Relaxed structures from a DFT study of Mo(CO)6 adsorbed on Mo(110) precovered with 11.4 H per nm²

They can include metastable forms and reference structures, such as a clean host or a free molecule. Learned potentials proposed many of the starting structures, and made any amorphous part.

A slab (C6H20Mo101O6), relaxed in rev-vdW-DF2 with the first 50 atoms held:
133
Lattice="13.6343 0 0 -4.5448 12.8545 0 0 0 25" pbc="T T F"
Mo 0 0 6
Mo 2.727 0 6
Mo 5.454 0 6
Mo 8.181 0 6
Mo 10.907 0 6
Mo -0.909 2.571 6
Mo 1.818 2.571 6
Mo 4.545 2.571 6
Mo 7.272 2.571 6
Mo 9.998 2.571 6
Mo -1.818 5.142 6
Mo 0.909 5.142 6
Mo 3.636 5.142 6
Mo 6.363 5.142 6
Mo 9.089 5.142 6
Mo -2.727 7.713 6
Mo 0 7.713 6
Mo 2.727 7.713 6
Mo 5.454 7.713 6
Mo 8.181 7.713 6
Mo -3.636 10.284 6
Mo -0.909 10.284 6
Mo 1.818 10.284 6
Mo 4.545 10.284 6
Mo 7.272 10.284 6
Mo 0.909 1.286 8.226
Mo 3.636 1.286 8.226
Mo 6.363 1.286 8.226
Mo 9.089 1.286 8.226
Mo 11.816 1.286 8.226
Mo 0 3.856 8.226
Mo 2.727 3.856 8.226
Mo 5.454 3.856 8.226
Mo 8.181 3.856 8.226
Mo 10.907 3.856 8.226
Mo -0.909 6.427 8.226
Mo 1.818 6.427 8.226
Mo 4.545 6.427 8.226
Mo 7.272 6.427 8.226
Mo 9.999 6.427 8.226
Mo -1.818 8.998 8.226
Mo 0.909 8.998 8.226
Mo 3.636 8.998 8.226
Mo 6.363 8.998 8.226
Mo 9.089 8.998 8.226
Mo -2.727 11.569 8.226
Mo 0 11.569 8.226
Mo 2.727 11.569 8.226
Mo 5.454 11.569 8.226
Mo 8.181 11.569 8.226
Mo 7.252 2.518 10.393
Mo 4.538 2.561 10.441
Mo 10.007 2.576 10.44
Mo -1.789 5.162 10.432
Mo 0.938 5.164 10.415
Mo -2.7 7.728 10.437
Mo 0.024 7.73 10.44
Mo 2.755 7.71 10.444
Mo -3.629 10.289 10.447
Mo -0.907 10.292 10.448
Mo 1.823 10.267 10.447
Mo 0.892 12.838 10.444
Mo 3.628 12.809 10.431
Mo 6.328 12.819 10.435
Mo 2.705 0.009 10.466
Mo 13.611 0.02 10.485
Mo -0.91 2.578 10.452
Mo 1.802 2.572 10.478
Mo 3.653 5.134 10.453
Mo 6.402 5.109 10.48
Mo 9.116 5.148 10.472
Mo 5.49 7.679 10.472
Mo 8.215 7.688 10.482
Mo 4.559 10.26 10.467
Mo 7.268 10.272 10.456
Mo 6.347 1.214 12.613
Mo 9.078 1.239 12.604
Mo 8.183 3.699 12.635
Mo 5.52 3.81 12.64
Mo 0.041 3.875 12.604
Mo 2.808 3.869 12.579
Mo 1.918 6.418 12.636
Mo -0.799 6.452 12.608
Mo 3.68 8.92 12.638
Mo -1.764 8.998 12.644
Mo 0.959 8.971 12.643
Mo 6.452 8.953 12.649
Mo 9.183 9.005 12.613
Mo 0.017 11.547 12.632
Mo 2.734 11.495 12.591
Mo 8.21 11.535 12.623
Mo 11.77 1.242 12.655
Mo 3.624 1.289 12.654
Mo 10.971 3.892 12.67
Mo 4.653 6.392 12.667
Mo 10.107 6.394 12.699
Mo 5.512 11.519 12.744
Mo -2.695 11.605 12.655
Mo 0.918 1.353 12.754
Mo 7.381 6.399 12.769
H 7.631 0.284 13.654
H 13.071 0.255 13.683
H 4.918 0.365 13.725
H 4.026 2.937 13.721
H 6.723 2.862 13.742
H 3.185 5.518 13.728
H 0.497 5.556 13.691
H 11.544 5.593 13.704
H -0.491 8.107 13.747
H 4.991 8.055 13.735
H 10.46 8.147 13.729
H 3.99 10.531 13.666
H 1.301 10.639 13.717
H 6.814 10.554 13.728
H -1.43 10.66 13.73
H 9.504 10.665 13.712
H 2.207 0.414 13.807
H 5.913 5.472 13.78
H 2.218 8.066 13.755
H 7.738 8.123 13.762
C 12.382 2.712 14.001
C 9.257 4.633 14.042
C 9.939 0.515 14.361
O 0.038 2.747 14.416
O 8.951 5.88 14.444
O 5.378 12.25 14.895
Mo 10.32 2.647 14.977
C 8.594 2.411 16.027
C 10.866 4.182 16.179
C 11.379 1.503 16.25
O 7.627 2.242 16.631
O 11.19 5.056 16.852
O 12.001 0.856 16.969

A slab (C6H20Mo101O6), relaxed in rev-vdW-DF2 with the first 50 atoms held:
133
Lattice="13.6343 0 0 -4.5448 12.8545 0 0 0 25" pbc="T T F"
Mo 0 0 6
Mo 2.727 0 6
Mo 5.454 0 6
Mo 8.181 0 6
Mo 10.907 0 6
Mo -0.909 2.571 6
Mo 1.818 2.571 6
Mo 4.545 2.571 6
Mo 7.272 2.571 6
Mo 9.998 2.571 6
Mo -1.818 5.142 6
Mo 0.909 5.142 6
Mo 3.636 5.142 6
Mo 6.363 5.142 6
Mo 9.089 5.142 6
Mo -2.727 7.713 6
Mo 0 7.713 6
Mo 2.727 7.713 6
Mo 5.454 7.713 6
Mo 8.181 7.713 6
Mo -3.636 10.284 6
Mo -0.909 10.284 6
Mo 1.818 10.284 6
Mo 4.545 10.284 6
Mo 7.272 10.284 6
Mo 0.909 1.286 8.226
Mo 3.636 1.286 8.226
Mo 6.363 1.286 8.226
Mo 9.089 1.286 8.226
Mo 11.816 1.286 8.226
Mo 0 3.856 8.226
Mo 2.727 3.856 8.226
Mo 5.454 3.856 8.226
Mo 8.181 3.856 8.226
Mo 10.907 3.856 8.226
Mo -0.909 6.427 8.226
Mo 1.818 6.427 8.226
Mo 4.545 6.427 8.226
Mo 7.272 6.427 8.226
Mo 9.999 6.427 8.226
Mo -1.818 8.998 8.226
Mo 0.909 8.998 8.226
Mo 3.636 8.998 8.226
Mo 6.363 8.998 8.226
Mo 9.089 8.998 8.226
Mo -2.727 11.569 8.226
Mo 0 11.569 8.226
Mo 2.727 11.569 8.226
Mo 5.454 11.569 8.226
Mo 8.181 11.569 8.226
Mo 7.251 2.515 10.395
Mo -0.911 2.576 10.443
Mo 4.538 2.562 10.441
Mo 10 2.576 10.439
Mo -1.793 5.173 10.441
Mo 0.937 5.168 10.414
Mo -2.695 7.73 10.438
Mo 0.028 7.732 10.442
Mo 2.756 7.709 10.446
Mo -3.632 10.289 10.443
Mo -0.904 10.298 10.445
Mo 1.824 10.265 10.445
Mo 0.89 12.836 10.443
Mo 3.628 12.808 10.427
Mo 6.328 12.817 10.434
Mo 2.705 0.01 10.468
Mo 13.612 0.021 10.482
Mo 1.8 2.571 10.478
Mo 3.654 5.132 10.453
Mo 6.406 5.106 10.484
Mo 9.111 5.148 10.48
Mo 5.492 7.678 10.467
Mo 8.224 7.683 10.488
Mo 4.559 10.257 10.467
Mo 7.269 10.271 10.457
Mo 6.34 1.207 12.616
Mo 9.075 1.221 12.601
Mo 11.767 1.234 12.643
Mo 8.155 3.65 12.638
Mo 5.511 3.804 12.65
Mo 0.02 3.886 12.601
Mo 2.806 3.869 12.578
Mo 10.95 3.888 12.632
Mo -0.816 6.417 12.64
Mo 1.91 6.413 12.638
Mo 3.691 8.914 12.639
Mo 6.456 8.944 12.648
Mo -1.752 9.019 12.62
Mo 0.973 8.982 12.638
Mo 9.185 9.021 12.623
Mo 2.732 11.487 12.592
Mo 8.208 11.534 12.622
Mo 0.022 11.557 12.637
Mo 3.616 1.287 12.657
Mo 4.657 6.389 12.662
Mo 7.409 6.381 12.749
Mo 5.508 11.518 12.746
Mo -2.693 11.616 12.652
Mo 0.91 1.36 12.752
Mo 10.203 6.481 12.752
H 7.625 0.268 13.653
H 13.069 0.258 13.677
H 4.912 0.37 13.733
H 4.013 2.934 13.728
H 0.495 5.53 13.717
H 3.188 5.516 13.724
H 4.998 8.046 13.737
H -0.443 8.112 13.694
H 7.748 8.112 13.749
H 3.991 10.527 13.668
H 6.816 10.547 13.722
H -1.421 10.662 13.716
H 1.301 10.652 13.729
H 9.5 10.684 13.722
H 2.199 0.417 13.81
H 6.693 2.854 13.772
H 5.926 5.471 13.763
H 2.224 8.066 13.751
H 10.45 8.244 13.782
C 12.371 2.718 13.988
C 9.331 4.63 13.957
H -2.07 6.202 14.009
C 9.932 0.516 14.377
O 0.029 2.744 14.4
O 8.938 5.863 14.362
O 5.379 12.244 14.898
Mo 10.329 2.635 14.956
C 8.594 2.472 16.01
C 10.913 4.171 16.146
C 11.364 1.488 16.244
O 7.631 2.348 16.631
O 11.263 5.035 16.818
O 11.971 0.831 16.965

A slab (C6H20Mo101O6), relaxed in rev-vdW-DF2 with the first 50 atoms held:
133
Lattice="13.6343 0 0 -4.5448 12.8545 0 0 0 25" pbc="T T F"
Mo 0 0 6
Mo 2.727 0 6
Mo 5.454 0 6
Mo 8.181 0 6
Mo 10.907 0 6
Mo -0.909 2.571 6
Mo 1.818 2.571 6
Mo 4.545 2.571 6
Mo 7.272 2.571 6
Mo 9.998 2.571 6
Mo -1.818 5.142 6
Mo 0.909 5.142 6
Mo 3.636 5.142 6
Mo 6.363 5.142 6
Mo 9.089 5.142 6
Mo -2.727 7.713 6
Mo 0 7.713 6
Mo 2.727 7.713 6
Mo 5.454 7.713 6
Mo 8.181 7.713 6
Mo -3.636 10.284 6
Mo -0.909 10.284 6
Mo 1.818 10.284 6
Mo 4.545 10.284 6
Mo 7.272 10.284 6
Mo 0.909 1.286 8.226
Mo 3.636 1.286 8.226
Mo 6.363 1.286 8.226
Mo 9.089 1.286 8.226
Mo 11.816 1.286 8.226
Mo 0 3.856 8.226
Mo 2.727 3.856 8.226
Mo 5.454 3.856 8.226
Mo 8.181 3.856 8.226
Mo 10.907 3.856 8.226
Mo -0.909 6.427 8.226
Mo 1.818 6.427 8.226
Mo 4.545 6.427 8.226
Mo 7.272 6.427 8.226
Mo 9.999 6.427 8.226
Mo -1.818 8.998 8.226
Mo 0.909 8.998 8.226
Mo 3.636 8.998 8.226
Mo 6.363 8.998 8.226
Mo 9.089 8.998 8.226
Mo -2.727 11.569 8.226
Mo 0 11.569 8.226
Mo 2.727 11.569 8.226
Mo 5.454 11.569 8.226
Mo 8.181 11.569 8.226
Mo 0.019 0.005 10.445
Mo 8.184 0.015 10.448
Mo 10.921 0.016 10.437
Mo 4.539 2.535 10.43
Mo -1.816 5.137 10.441
Mo 0.902 5.112 10.431
Mo 3.628 5.109 10.422
Mo 5.451 7.703 10.436
Mo 8.2 7.759 10.435
Mo 4.579 10.316 10.4
Mo 7.31 10.308 10.43
Mo -1.807 12.837 10.448
Mo 1.81 2.553 10.452
Mo 7.256 2.587 10.484
Mo 9.979 2.587 10.482
Mo 12.715 2.568 10.451
Mo 6.365 5.131 10.452
Mo 9.067 5.157 10.486
Mo -2.717 7.725 10.456
Mo 0.031 7.685 10.483
Mo 2.733 7.684 10.466
Mo 1.854 10.25 10.465
Mo -3.611 10.282 10.468
Mo -0.87 10.261 10.471
Mo 0.917 12.84 10.451
Mo 3.676 1.206 12.649
Mo 6.368 1.174 12.62
Mo 9.094 1.249 12.613
Mo 11.821 1.284 12.638
Mo 2.725 3.802 12.582
Mo 5.405 3.847 12.623
Mo -0.882 6.34 12.609
Mo 4.54 6.336 12.649
Mo 10.037 6.424 12.606
Mo 7.304 6.497 12.647
Mo 3.776 9.015 12.638
Mo 6.401 9.031 12.604
Mo 2.774 11.477 12.632
Mo -2.643 11.562 12.641
Mo 5.503 11.598 12.618
Mo 8.248 11.594 12.588
Mo 0.94 1.249 12.652
Mo 0.016 3.808 12.652
Mo 10.855 3.805 12.686
Mo 1.914 6.341 12.683
Mo -1.751 8.937 12.652
Mo 9.153 8.97 12.747
Mo 0.063 11.495 12.658
Mo 8.173 3.865 12.816
Mo 0.949 8.898 12.755
H 7.706 2.203 13.623
H 7.593 0.195 13.699
H 10.378 0.39 13.739
H 13.104 0.375 13.724
H 1.301 2.904 13.731
H 4.001 2.866 13.687
H 12.19 2.932 13.744
H 0.363 5.414 13.717
H 11.308 5.482 13.687
H 8.647 5.699 13.723
H 10.501 8.056 13.725
H -1.383 10.61 13.728
H 4.072 10.674 13.739
H 6.814 10.722 13.665
H 9.576 10.731 13.665
H 4.912 0.324 13.771
H 2.212 0.372 13.766
H -0.542 7.997 13.765
H 1.348 10.589 13.768
H 9.557 3.521 14.037
C 6.099 5.435 14.003
C 3.272 7.625 14.024
O 6.514 4.219 14.421
O 1.981 7.558 14.428
C 7.359 8.466 14.36
O 8.414 8.845 14.895
Mo 5.471 7.376 14.965
C 5.066 9.066 16.031
C 4.231 6.304 16.154
C 6.915 6.79 16.242
O 4.866 10.019 16.645
O 3.535 5.675 16.819
O 7.739 6.436 16.961
